Relaxed crystal structures

As2Te3 (C2), relaxed in rev-vdW-DF2:
{"group": "C2", "cell": {"a": 12.806, "b": 4.234, "c": 13.472, "beta": 125.02}, "sites": [["As", "4c", 0.1754, 0.8752, 0.8491], ["As", "4c", 0.1866, 0.862, 0.579], ["Te", "4c", 0.2901, 0.4676, 0.7737], ["Te", "4c", 0.0966, 0.4445, 0.9412], ["Te", "4c", 0.0899, 0.4424, 0.3889]]}

As2Te3 (Pmn21), relaxed in rev-vdW-DF2:
{"group": "Pmn2_1", "cell": {"a": 12.979, "b": 5.845, "c": 4.446}, "sites": [["As", "4b", 0.1386, 0.8569, 0.862], ["Te", "2a", 0, 0.0639, 0.4972], ["Te", "4b", 0.2951, 0.7309, 0.5035]]}

As2Te3 (Cm), relaxed in rev-vdW-DF2:
{"group": "Cm", "cell": {"a": 6.98, "b": 12.161, "c": 4.172, "beta": 123.18}, "sites": [["As", "4b", 0, 0.328, 0], ["Te", "2a", 0.564, 0, 0.6364], ["Te", "4b", 0.0393, 0.1572, 0.6159]]}

As2Te3 (R3c), relaxed in rev-vdW-DF2:
{"group": "R3c", "cell": {"a": 6.944, "c": 23.627}, "sites": [["As", "6a", 0, 0, 0.353], ["As", "6a", 0, 0, 0.188], ["Te", "18b", 0.333, 0.0125, 0.2467]]}

As2Te3 (Cc), relaxed in rev-vdW-DF2:
{"group": "Cc", "cell": {"a": 7.067, "b": 12.148, "c": 7.312, "beta": 108.72}, "sites": [["As", "4a", 0, 0.4124, 0], ["As", "4a", 0.0104, 0.7303, 0.0015], ["Te", "4a", 0.2544, 0.076, 0.7942], ["Te", "4a", 0.8, 0.2254, 0.8294], ["Te", "4a", 0.761, 0.9149, 0.7878]]}

As2Te3 (C2/m), relaxed in rev-vdW-DF2:
{"group": "C2/m", "cell": {"a": 12.173, "b": 4.094, "c": 5.845, "beta": 108.61}, "sites": [["As", "4i", 0.4068, 0, 0.587], ["Te", "2a", 0, 0, 0], ["Te", "4i", 0.1906, 0, 0.7452]]}

As2Te3 (P1), relaxed in rev-vdW-DF2:
{"group": "P1", "cell": {"a": 7.075, "b": 7.113, "c": 7.097, "alpha": 98.94, "beta": 109.84, "gamma": 60.66}, "sites": [["As", "1a", 0.064, 0, 0.021], ["As", "1a", 0.5865, 0.9389, 0.5076], ["As", "1a", 0.4221, 0.2658, 1.0167], ["As", "1a", 0.7285, 0.6392, 1.0184], ["Te", "1a", 0.1326, 0.3223, 0.2756], ["Te", "1a", 0.9723, 0.6512, 0.7695], ["Te", "1a", 0.4626, 0.6547, 0.279], ["Te", "1a", 0.6287, 0.3275, 0.77], ["Te", "1a", 0.2942, -0.0109, 0.7644], ["Te", "1a", 0.8187, -0.0215, 0.2812]]}

As2Te3 (C2), relaxed in rev-vdW-DF2:
{"group": "C2", "cell": {"a": 13.236, "b": 5.771, "c": 8.138, "beta": 109.2}, "sites": [["As", "4c", 0.1545, 0.0389, 0.1014], ["As", "4c", 0.4635, 0.048, 0.237], ["Te", "4c", 0.326, 0.0338, 0.4147], ["Te", "4c", 0.0031, 0.0233, 0.2637], ["Te", "4c", 0.1763, 0.5259, 0.0957]]}
